Relaxed surfaces of CdGeCu2Te4 (I-42m)

Miller indices refer to the conventional cell with roughly a = 6.2 Å, c = 11.9 Å. A slab's termination, or an adsorbate's site, needn't be the most stable one. Unless it was free, the lattice is the bulk crystal's, which may come from another functional.

A (001) slab (3 Cd, 6 Cu, 3 Ge and 12 Te atoms), relaxed in r2SCAN:
24
Lattice="6.1833 0 0 0 6.1833 0 0 0 32.3689" pbc="T T F"
Cu 0 3.092 8.424
Te 4.356 1.526 8.515
Te 1.828 4.658 8.515
Cd 0 0 10.114
Ge 3.092 3.092 10.219
Te 1.609 1.632 11.841
Te 4.574 4.551 11.841
Cu 3.092 0 13.166
Cu 0 3.092 13.201
Te 4.721 1.454 14.536
Te 1.462 4.729 14.536
Ge 0 0 16.184
Cd 3.092 3.092 16.184
Te 1.462 1.454 17.833
Te 4.721 4.729 17.833
Cu 3.092 0 19.203
Cu 0 3.092 19.167
Te 4.574 1.632 20.528
Te 1.609 4.551 20.528
Ge 3.092 3.092 22.15
Cd 0 0 22.254
Te 1.828 1.526 23.854
Cu 0 3.092 23.945
Te 4.356 4.658 23.854

A (001) slab (3 Cd, 6 Cu, 3 Ge and 12 Te atoms), relaxed in r2SCAN with the first 12 atoms held:
24
Lattice="6.1833 0 0 0 6.1833 0 0 0 30.7194" pbc="T T F"
Te 4.726 1.457 11.537
Te 1.457 4.726 11.537
Ge 0 0 13.186
Cd 3.092 3.092 13.186
Te 1.457 1.457 14.836
Te 4.726 4.726 14.836
Cu 3.092 0 16.184
Cu 0 3.092 16.184
Te 4.549 1.635 17.533
Te 1.635 4.549 17.533
Cd 0 0 19.183
Ge 3.092 3.092 19.183
Ge 3.092 3.092 6.896
Cd 0 0 7.786
Te 1.791 1.791 8.819
Te 4.392 4.392 8.819
Cu 3.092 0 10.216
Cu 0 3.092 10.216
Te 1.669 1.669 20.83
Te 4.514 4.514 20.83
Cu 3.092 0 22.232
Cu 0 3.092 22.232
Te 5.181 1.002 23.386
Te 1.002 5.181 23.386

A (112) slab (3 Cd, 6 Cu, 3 Ge and 12 Te atoms), relaxed in r2SCAN with the first 8 atoms held:
24
Lattice="7.4211 0 0 0 8.7445 0 0 0 22.4175" pbc="T T F"
Te 0.936 2.312 10.723
Te 0.936 6.433 10.723
Te 4.964 0 10.798
Te 4.816 4.372 11.002
Cd 2.269 0 11.695
Cu 5.98 2.186 11.695
Ge 2.269 4.372 11.695
Cu 5.98 6.558 11.695
Te 3.562 2.043 7.157
Te 0.205 4.372 7.248
Te 3.562 6.702 7.157
Te 7.401 0 7.381
Cu 1.161 2.176 8.138
Cd 4.946 4.372 8.084
Cu 1.161 6.568 8.138
Ge 4.872 0 8.151
Te 5.792 1.934 14.274
Te 5.792 6.81 14.274
Te 2.329 4.372 14.387
Te 2.023 0 14.572
Cu 3.337 2.099 14.633
Cd 6.976 4.372 14.579
Cu 3.337 6.645 14.633
Ge 7.001 0 15.763

A (110) slab (3 Cd, 6 Cu, 3 Ge and 12 Te atoms), relaxed in r2SCAN with the first 8 atoms held:
24
Lattice="7.4211 0 0 -2.2691 7.0656 0 0 0 25.4364" pbc="T T F"
Cd 0 0 11.562
Te 0.029 2.84 11.562
Ge 2.576 3.533 11.562
Te 2.457 6.169 11.562
Te 3.909 2.561 13.623
Cu 3.711 0 13.748
Cu -1.135 3.533 13.748
Te -0.936 6.094 13.874
Ge -2.249 7.051 6.971
Te -0.285 2.648 7.112
Te 2.544 6.527 7.112
Cd 2.115 3.869 7.735
Te -1.016 6.152 9.216
Cu -1.118 3.584 9.358
Cu 1.398 7.034 9.358
Te 3.91 2.56 9.493
Te 0.003 2.643 15.872
Te 2.636 6.255 15.872
Ge -2.264 7.062 15.966
Cd 2.794 3.374 16.184
Cu 3.404 0.292 17.557
Cu 5.914 3.735 17.557
Te -1.028 6.161 18.053
Te 3.99 2.501 18.51

A (102) slab (5 Cd, 10 Cu, 5 Ge and 20 Te atoms), relaxed in r2SCAN:
40
Lattice="6.1833 0 0 0 17.2266 0 0 0 23.329" pbc="T T F"
Te 1.334 4.374 7
Te 1.725 8.43 7.121
Te 1.579 12.728 7.325
Te 1.443 16.873 7.314
Cd 2.618 2.161 7.909
Cu 2.679 6.261 7.925
Ge 2.794 10.599 7.943
Cu 2.746 14.835 8.024
Cu 0.314 4.032 9.316
Te 4.667 5.923 9.445
Te 4.83 14.693 9.379
Cd 0.11 8.216 9.491
Cu 0.191 12.634 9.508
Ge 0.032 16.94 9.491
Te 4.887 1.989 9.605
Te 4.697 10.65 9.656
Cu 3.219 1.875 11.548
Te 1.727 3.968 11.499
Ge 3.245 6.129 11.665
Te 1.568 12.387 11.67
Cd 3.149 14.743 11.665
Te 1.568 17.099 11.659
Te 1.727 8.291 11.83
Cu 3.219 10.384 11.781
Te 4.697 1.609 13.673
Te 4.887 10.27 13.724
Cd 0.11 4.043 13.838
Ge 0.032 12.546 13.838
Cu 0.191 16.851 13.821
Te 4.667 6.336 13.884
Cu 0.314 8.227 14.013
Te 4.83 14.793 13.95
Cu 2.746 14.651 15.305
Ge 2.794 1.66 15.386
Cu 2.679 5.998 15.404
Cd 2.618 10.098 15.42
Te 1.443 12.612 16.015
Te 1.579 16.757 16.004
Te 1.725 3.829 16.208
Te 1.334 7.885 16.329
